Relaxed structures: amorphous Si68B21Sr11 oxide

A learned potential made each cell by melting and quenching, and DFT then relaxed it at 0 K.

A cell of the glass, with its volume free (B8O66Si25Sr4), relaxed in r2SCAN+rVV10:
103
Lattice="11.3459 0 0 0 11.3459 0 0 0 11.3459" pbc="T T T"
O 8.89 4.479 0.056
Si 0.218 2.974 0.152
O 6.186 4.19 0.163
O 4.916 6.577 0.185
O 1.811 2.84 0.322
O 4.234 9.667 0.403
Si 5.774 2.719 0.599
O 3.151 0.602 0.761
O 7.343 6.365 0.886
O 4.297 2.859 1.229
Si 2.873 2.127 1.262
Si 8.658 5.451 1.336
O 0.876 7.812 1.252
Si 9.533 10.652 1.324
O 9.88 6.48 1.482
O 10.927 2.909 1.642
Sr 6.036 8.447 1.602
Si 3.879 10.697 1.553
O 6.766 2.03 1.693
O 9.855 9.112 1.667
O 7.936 10.89 1.69
Si 10.732 7.762 1.927
O 5.374 11.119 2.092
O 10.439 0.333 2.207
Si 6.785 0.528 2.304
O 8.335 4.693 2.72
Si 10.505 1.852 2.784
O 2.29 2.061 2.754
O 2.948 10.409 2.834
O 4.51 7.786 3.076
O 9.066 2.246 3.345
O 10.965 7.574 3.498
O 6.896 0.626 3.903
B 1.587 2.376 3.861
O 0.261 2.04 3.992
Si 8.43 3.629 3.97
B 2.168 10.461 3.951
O 1.099 9.646 4.08
O 2.117 7.218 4.303
Si 3.736 7.452 4.393
O 6.907 3.23 4.456
Si 0.787 8.108 4.475
O 4.653 1.963 4.63
Si 6.258 1.803 4.816
O 2.421 0.066 4.917
O 2.186 3.058 4.901
O 4.319 6.115 5.133
O 9.197 4.075 5.263
O 3.814 8.757 5.457
O 6.178 8.673 5.626
Si 3.569 2.586 5.661
O 0.144 8.038 5.933
B 4.972 9.278 5.909
O 8.772 8.267 6.063
B 2.185 0.407 6.223
O 6.556 1.262 6.305
O 4.238 3.821 6.439
Si 4.223 5.456 6.593
O 3.02 1.42 6.68
Sr 11.099 4.076 6.658
Si 10.13 7.621 6.716
O 4.955 10.436 6.697
Si 7.382 8.68 6.753
O 9.931 6.077 6.898
O 1.192 11.21 7.027
O 2.789 5.839 7.249
O 7.55 10.254 7.164
Si 6.305 11.268 7.155
Sr 7.796 4.798 7.387
O 5.454 5.928 7.511
O 0.534 1.98 7.839
B 0.366 0.605 7.873
O 6.905 7.772 7.99
O 10.374 8.306 8.189
O 1.733 3.823 8.452
B 1.652 2.431 8.614
O 6.795 3.039 8.566
B 5.882 6.898 8.562
O 10.727 0.081 8.665
O 6.044 0.415 8.67
Si 2.13 5.366 8.656
O 9.652 4.027 8.775
O 0.83 6.307 8.786
O 4.723 7.627 9.16
O 2.374 1.606 9.322
Si 11.013 7.343 9.3
Si 6.867 1.715 9.36
O 6.591 6.062 9.596
O 8.386 1.155 9.672
Sr 3.83 11.191 9.715
O 3.188 5.546 9.86
Si 9.905 0.686 9.962
O 9.882 6.423 9.995
Si 9.905 4.79 10.125
Si 3.833 6.961 10.354
O 0.362 8.335 10.377
O 10.851 1.822 10.624
O 5.866 1.685 10.701
O 0.013 4.404 10.804
O 2.591 7.807 10.92
Si 6.276 5.739 11.129
O 9.776 10.864 11.095
B 1.295 7.968 11.307

A cell of the glass, with its volume free (B8O66Si25Sr4), relaxed in r2SCAN+rVV10:
103
Lattice="11.1156 0 0 0 11.1156 0 0 0 11.1156" pbc="T T T"
Si 6.059 7.399 0.106
O 3.194 6.529 0.171
O 4.791 10.298 0.212
O 2.312 11.005 0.3
O 0.333 9.46 0.366
O 6.718 5.967 0.553
Si 10.687 8.081 0.719
O 0.707 6.917 0.908
B 1.464 9.979 1.053
Si 2.269 7.295 1.209
O 9.523 0.55 1.413
Si 0.584 3.669 1.413
O 2.395 8.886 1.405
O 5.355 8.038 1.491
Si 5.16 9.666 1.644
O 0.601 2.077 1.72
O 2.129 4.025 1.86
Sr 7.228 1.422 1.95
O 9.85 8.079 2.126
Si 10.871 0.767 2.249
Sr 2.916 1.233 2.329
O 0.927 10.763 2.254
O 4.966 2.567 2.405
O 10.686 4.42 2.423
O 6.397 10.365 2.46
O 2.756 6.592 2.625
O 4.144 10.153 2.87
Si 2.586 5.045 3.032
B 5.08 3.699 3.064
O 6.351 4.207 3.477
O 4.072 4.574 3.467
O 10.374 1.254 3.74
Si 9.707 7.818 3.706
O 8.291 2.907 3.754
Si 10.959 4.913 3.964
Sr 5.345 6.721 3.955
O 8.135 7.879 4.117
Si 5.337 10.494 4.051
O 1.462 4.939 4.184
O 10.253 6.338 4.152
B 7.136 3.425 4.3
O 6.151 0.799 4.451
O 10.423 8.997 4.544
Si 9.606 2.359 4.625
O 5.985 9.162 4.722
O 10.419 3.726 4.936
O 1.638 7.969 4.912
O 1.439 10.554 5.035
O 4.122 10.84 5.181
Si 7.294 8.414 5.421
Si 0.654 9.153 5.428
O 4.183 2.406 5.495
O 6.696 3.056 5.533
O 3.699 6.972 5.579
Si 5.696 1.773 5.697
B 2.369 7.066 5.66
O 9.002 1.694 5.937
Si 2.731 10.821 5.97
O 6.607 7.2 6.158
O 8.094 9.532 6.265
O 2.503 1.193 6.633
O 1.627 6.308 6.565
B 3.443 2.173 6.655
O 0.405 9.216 7.02
O 2.854 9.653 7.107
O 5.731 1.089 7.183
Si 9.167 1.444 7.519
Sr 4.779 7.916 7.625
B 8.362 9.83 7.573
O 10.74 1.47 7.786
O 3.902 2.716 7.84
O 8.553 0.014 7.926
Si 1.738 6.28 8.163
Si 1.634 9.307 8.287
O 8.384 2.581 8.387
Si 4.913 1.634 8.546
O 8.315 8.854 8.528
O 3.338 6.101 8.568
O 0.932 4.97 8.682
O 1.291 7.725 8.748
O 1.099 10.734 8.921
Si 0.415 1.054 9.15
O 4.024 0.548 9.321
O 1.444 2.3 9.366
O 3.023 9.252 9.476
O 6.031 2.156 9.552
Si 7.579 2.579 9.791
Si 1.44 3.87 9.776
O 5.118 7.102 9.955
Si 3.906 5.664 10.084
Si 8.54 8.936 10.149
O 2.905 4.289 10.247
O 5.251 4.689 10.291
Si 3.464 10.519 10.343
O 10.511 1.033 10.384
O 7.515 4.02 10.558
O 9.641 7.836 10.625
O 8.864 10.395 10.63
B 6.482 4.887 10.816
O 7.133 8.512 10.827
O 8.204 1.552 10.857
B 9.34 0.552 11.016
O 0.344 3.997 11

A cell of the glass, with its volume free (B8O66Si25Sr4), relaxed in r2SCAN+rVV10:
103
Lattice="11.3428 0 0 0 11.3428 0 0 0 11.3428" pbc="T T T"
B 9.835 6.623 0.147
B 4.297 7.555 0.081
O 3.688 6.247 0.307
O 3.135 0.185 0.351
O 1.857 4.736 0.387
O 8.005 0.658 0.462
Si 4.224 1.293 0.6
O 0.988 2.299 0.593
Sr 5.648 4.644 0.554
O 7.295 9.5 0.554
Si 6.822 7.93 0.673
O 3.636 2.825 0.88
O 5.267 7.755 1.075
Si 2.062 3.307 1.182
Sr 0.889 11.29 1.338
Si 7.914 10.712 1.447
O 10.172 6.866 1.463
O 5.272 0.939 1.754
O 7.683 7.393 1.917
O 9.443 10.346 1.984
O 6.827 4.303 2.429
Si 9.073 7.042 2.652
O 1.97 3.471 2.793
O 7.067 11.158 2.763
B 6.023 0.722 2.857
O 0.966 1.02 3.392
O 0.281 9.63 3.431
Si 9.974 9.793 3.436
O 8.866 5.712 3.51
O 9.428 8.291 3.646
Si 7.361 5.06 3.694
Si 1.864 2.208 3.856
O 5.764 1.409 4.003
O 3.421 1.72 4.125
O 6.395 6.334 4.133
B 4.671 2.23 4.217
O 1.251 7.334 4.383
O 9.548 10.867 4.539
O 4.883 3.547 4.56
Si 1.148 8.952 4.638
O 2.704 9.464 4.764
O 2.961 5.321 4.992
O 7.516 4.2 5.076
O 1.313 2.84 5.274
O 5.092 8.223 5.448
O 10.079 3.596 5.516
Si 1.965 6.456 5.546
O 8.287 1.731 5.572
Si 4.22 4.525 5.646
Si 6.012 6.869 5.594
Si 9.316 0.499 5.796
Si 8.523 3.311 5.905
Si 3.662 8.794 5.923
Si 11.294 2.685 6.089
O 0.397 9.2 6.056
O 10.723 1.175 6.293
O 5.177 5.654 6.302
O 0.815 5.768 6.455
O 7.298 7.188 6.496
O 2.805 7.521 6.477
O 3.808 3.528 6.866
O 8.649 10.911 6.914
O 9.721 7.913 7.121
O 3.83 9.936 7.101
O 6.096 10.659 7.136
O 8.36 3.628 7.51
Si 11.023 8.796 7.452
B 4.811 10.831 7.479
O 0.285 3.378 7.559
Si 8.251 7.584 7.735
Si 0.874 4.881 7.784
Si 7.503 10.471 7.924
B 3.294 3.723 8.1
O 4.412 0.501 8.332
O 10.671 10.118 8.28
O 6.203 2.563 8.449
O 2.381 4.709 8.362
O 0.702 7.95 8.425
O 7.661 8.951 8.394
O 8.394 6.451 8.834
Si 7.531 3.406 8.877
O 0.039 5.487 9.028
O 0.968 0.769 9.091
Si 4.914 1.858 9.101
O 3.679 2.922 9.131
O 7.49 0.051 9.255
Si 11.295 10.965 9.529
Si 0.368 6.981 9.681
Sr 2.82 10.158 9.708
O 8.459 2.434 9.848
O 7.138 4.681 9.794
Sr 11.212 2.748 9.962
B 7.903 5.991 10.087
O 10 0.447 10.194
Si 8.444 0.852 10.271
O 4.038 8.349 10.437
O 10.449 7.427 10.546
O 5.226 1.545 10.645
O 1.662 6.821 10.613
O 0.596 9.994 10.618
O 6.959 6.925 10.74
O 8.944 5.677 11.091
B 2.394 5.925 11.325

A cell of the glass, with its volume free (B8O66Si25Sr4), relaxed in r2SCAN+rVV10:
103
Lattice="11.1432 0 0 0 11.1432 0 0 0 11.1432" pbc="T T T"
Si 4.522 3.66 0.083
O 3.151 8.82 0.144
Sr 7.053 7.75 0.227
O 10.891 4.132 0.318
O 0.52 10.815 0.294
Si 3.477 7.211 0.438
B 8.241 11.116 0.438
O 4.945 6.832 0.778
O 7.667 1.076 0.979
O 5.194 10.198 0.974
O 1.168 2.094 1.132
O 9.176 10.428 1.161
O 2.26 6.786 1.438
Si 10.726 10.28 1.536
Si 0.448 3.466 1.635
O 4.893 3.907 1.624
O 11.045 8.708 1.636
O 8.757 7.298 1.737
O 1.572 4.39 2.297
B 5.989 3.62 2.383
Si 10.076 7.615 2.498
Si 7.299 1.148 2.583
O 10.39 3.095 2.619
Si 1.523 5.978 2.624
Si 5.127 10.385 2.593
O 6.22 2.324 2.717
O 11.104 6.369 2.69
O 11.041 0.01 2.83
O 6.844 4.602 2.828
O 6.636 10.883 2.996
O 4.09 0.41 3.072
O 4.741 9.015 3.346
O 8.572 1.448 3.52
Si 9.642 2.576 3.948
O 9.881 8.339 3.964
O 2.191 6.213 4.072
Si 0.341 0.346 4.34
Si 7.496 4.7 4.321
O 1.92 0.304 4.405
O 8.895 3.904 4.522
Si 3.523 0.392 4.61
O 7.572 6.284 4.73
O 10.826 1.792 4.805
B 4.577 8.998 4.788
O 6.394 4.016 5.313
Si 2.224 7.205 5.341
O 3.464 8.179 5.272
Si 10.562 8.784 5.348
O 10.851 10.393 5.344
O 5.821 8.439 5.43
O 4.301 10.329 5.357
O 3.749 1.734 5.483
O 0.808 7.969 5.547
Si 6.517 7.035 5.706
B 5.383 4.612 6.018
O 5.28 5.983 6.039
O 9.558 8.601 6.605
O 4.488 3.872 6.71
O 2.578 6.365 6.724
O 6.022 1.669 6.791
O 8.745 1.881 6.816
Si 4.52 2.235 6.803
O 0.695 4.961 7.018
O 1.793 0.133 7.165
O 7.125 7.2 7.219
B 1.937 5.393 7.424
O 9.312 5.717 7.525
Sr 10.843 1.284 7.609
Si 7.391 2.069 7.571
B 2.008 10.146 7.643
Sr 4.442 7.97 7.773
O 8.023 10.286 8.046
Si 9.323 9.287 8.08
O 3.805 1.886 8.215
O 7.174 3.61 8.155
Si 10.734 5.259 8.2
O 2.288 9.024 8.166
Si 8.243 6.673 8.255
O 2.509 4.856 8.557
O 10.604 10.025 8.656
O 10.459 3.75 8.84
O 7.306 1.198 8.997
O 8.85 7.985 9.007
B 7.693 11.057 9.133
O 0.105 6.306 9.249
O 7.479 5.866 9.467
Si 7.212 4.244 9.625
Si 3.429 1.326 9.667
O 1.783 1.398 9.798
B 2.875 5.342 9.769
O 5.398 8.867 9.801
O 3.813 10.933 9.886
O 2.974 6.689 10.024
Sr 0.785 8.38 10.086
Si 10.003 3.371 10.349
O 10.409 1.764 10.431
O 5.804 4.108 10.354
O 7.892 10.524 10.397
O 8.426 3.642 10.534
Si 4.438 9.711 10.746
O 3.21 4.49 10.783
O 4.16 2.124 10.867
Si 0.722 1.222 10.999

A cell of the glass, with its volume free (B6O63Si25Sr4), relaxed in r2SCAN+rVV10:
98
Lattice="11.4344 0 0 0 11.4344 0 0 0 11.4344" pbc="T T T"
Si 10.806 5.069 0.305
Sr 2.983 6.965 0.337
O 4.028 9.861 0.305
O 8.766 10.815 0.362
Si 11.415 2.151 0.499
O 1.385 8.627 0.656
B 0.368 9.451 0.674
O 2.923 0.501 0.769
O 0.781 5.26 1.146
O 9.494 8.3 1.108
O 5.407 3.442 1.163
O 9.628 5.646 1.234
B 3.55 10.785 1.204
O 10.368 1.303 1.34
O 1.232 2.686 1.395
O 6.69 11.129 1.475
B 7.97 10.991 1.598
O 11.391 10.285 1.708
O 3.116 4.58 1.786
Si 1.593 4.116 2.024
O 5.076 6.057 2.034
Si 9.16 7.005 1.993
O 7.553 6.976 2.053
Si 4.707 4.443 2.174
Si 10.398 11.422 2.312
O 3.706 10.559 2.516
O 5.52 8.577 2.717
O 8.862 11.002 2.671
Si 6.122 7.079 2.761
O 9.923 7.08 3.418
Si 4.741 9.784 3.485
O 4.96 3.868 3.633
O 1.251 4.04 3.588
O 11.053 0.507 3.665
O 5.589 10.964 4.21
O 6.329 6.556 4.264
O 3.83 9.071 4.657
O 1.638 10.529 4.662
Si 0.609 0.314 4.892
O 1.404 1.71 5.03
Si 1.593 3.294 5.004
Si 10.053 7.382 5.014
Si 4.707 3.435 5.172
O 10.456 8.919 5.264
O 5.192 1.905 5.403
O 3.11 3.633 5.396
O 6.697 8.792 5.546
Si 5.17 0.311 5.578
Si 7.007 7.175 5.579
Si 2.807 9.953 5.618
O 11.169 6.438 5.737
O 8.606 6.983 5.651
O 0.573 3.945 6.062
O 5.503 4.418 6.109
O 8.68 10.583 6.117
O 3.706 11.263 6.066
O 11.175 11.364 6.196
Si 10.204 10.072 6.435
Si 7.289 9.957 6.539
O 6.226 11.165 6.696
Si 0.195 5.311 6.795
O 6.254 6.57 6.851
O 2.417 9.114 6.905
B 5.543 5.3 7.202
O 4.123 5.826 7.58
O 1.509 5.8 7.67
Sr 4.641 8.322 7.682
O 10.47 4.967 7.862
O 7.347 9.073 7.923
O 10.349 9.523 7.893
O 2.859 3.382 8.107
Si 2.865 5.048 8.173
O 6.122 4.7 8.347
O 9.264 7.15 8.571
Sr 0.928 9.01 8.854
Si 7.977 8.041 8.996
Si 9.745 5.694 9.093
O 5.062 10.213 9.317
B 2.924 3.376 9.495
O 6.821 6.996 9.496
O 8.457 4.904 9.633
Si 6.873 5.335 9.596
O 3.216 8.361 9.741
O 2.525 10.983 9.847
O 2.885 4.77 9.867
Si 3.754 9.844 10.12
O 8.366 8.958 10.24
O 2.994 2.289 10.281
O 10.83 5.879 10.323
Sr 6.643 0.214 10.54
O 6.378 2.517 10.621
Si 2.291 0.895 10.757
O 0.696 1.22 10.802
O 10.963 9.544 10.917
O 6.166 4.911 10.975
B 6.016 3.543 11.341
O 10.67 3.49 11.382
Si 9.406 9.403 11.363

A cell of the glass, with its volume free (B8O64Si24Sr4), relaxed in r2SCAN+rVV10:
100
Lattice="11.6117 0 0 0 11.6117 0 0 0 11.6117" pbc="T T T"
Si 9.443 10.723 0.007
Si 8.323 8.096 0.383
O 9.975 7.746 0.48
O 7.724 4.925 0.754
Si 7.814 3.273 0.927
Sr 10.512 5.003 1.066
Si 3.617 8.935 1.316
O 2.933 2.53 1.613
O 5.227 9.054 1.585
O 9.497 11.098 1.582
O 9.174 3.051 1.698
O 6.561 2.656 1.777
O 3.096 7.508 1.834
O 7.507 8.212 1.777
O 0.333 3.145 2.02
O 2.152 5.102 2.015
O 2.657 10.067 1.984
Si 1.811 3.562 2.22
B 6.281 8.545 2.308
O 0.076 10.746 2.506
B 10.374 11.099 2.621
Si 2.582 6.429 2.862
Si 3.216 1.698 2.982
Si 1.604 10.683 3.037
O 4.754 1.321 3.169
Si 5.985 2.409 3.248
O 2.157 0.574 3.288
O 10.838 5.178 3.612
O 1.266 6.947 3.64
O 5.255 3.762 3.74
O 6.217 8.333 3.656
Sr 10.317 2.719 3.805
O 3.854 6.035 3.782
O 9.826 11.589 3.798
O 2.474 3.058 3.874
O 7.115 1.832 4.266
O 4.025 8.939 4.325
Si 11.574 6.309 4.437
O 1.672 9.956 4.478
Si 4.759 5.011 4.628
B 5.273 8.479 4.626
B 8.963 10.938 4.647
O 8.953 9.576 4.663
O 10.583 7.537 4.848
O 6.068 5.667 5.217
B 7.255 1.09 5.45
Si 2.998 9.657 5.358
O 8.115 0.028 5.456
O 11.47 1.468 5.463
Si 9.282 8.237 5.502
Si 2.782 3.188 5.562
O 8.064 7.194 5.618
O 3.68 1.865 5.71
O 3.716 4.477 5.788
O 0.682 5.708 5.801
O 5.58 8.127 5.909
O 3.801 10.956 5.874
Si 6.586 6.858 6.222
O 6.609 1.436 6.571
O 1.546 3.123 6.566
O 2.583 8.839 6.641
Si 3.445 0.629 6.767
Si 0.675 1.679 6.778
O 9.595 8.685 7.044
O 1.883 0.634 7.191
Si 1.096 6.226 7.263
O 2.649 6.669 7.496
O 0.306 7.62 7.567
O 6.466 6.342 7.706
B 2.612 8.077 7.748
O 10.16 3.776 7.765
O 4.479 0.836 7.979
Si 5.898 1.659 8.043
O 11.313 1.726 8.11
O 9.84 6.219 8.135
Si 10.389 7.761 8.083
B 10.196 2.473 8.239
O 5.758 3.216 8.298
O 0.683 5.182 8.432
Sr 7.723 4.591 8.725
O 9.023 2.081 8.806
Si 10.722 4.958 8.78
Sr 4.42 5.29 8.948
O 2.552 8.584 8.985
O 6.797 0.919 9.216
O 10.326 8.344 9.56
Si 8.109 1.447 9.99
O 10.294 4.697 10.267
O 6.208 5.162 10.529
O 3.013 6.397 10.462
Si 2.481 7.864 10.48
O 9.011 0.362 10.741
O 7.737 2.639 11.022
Si 11.019 8.514 11.006
O 7.632 6.949 11.122
O 0.896 7.944 11.05
O 10.91 10.111 11.283
B 7.09 5.673 11.353
O 3.334 8.96 11.352
O 8.315 9.582 11.351
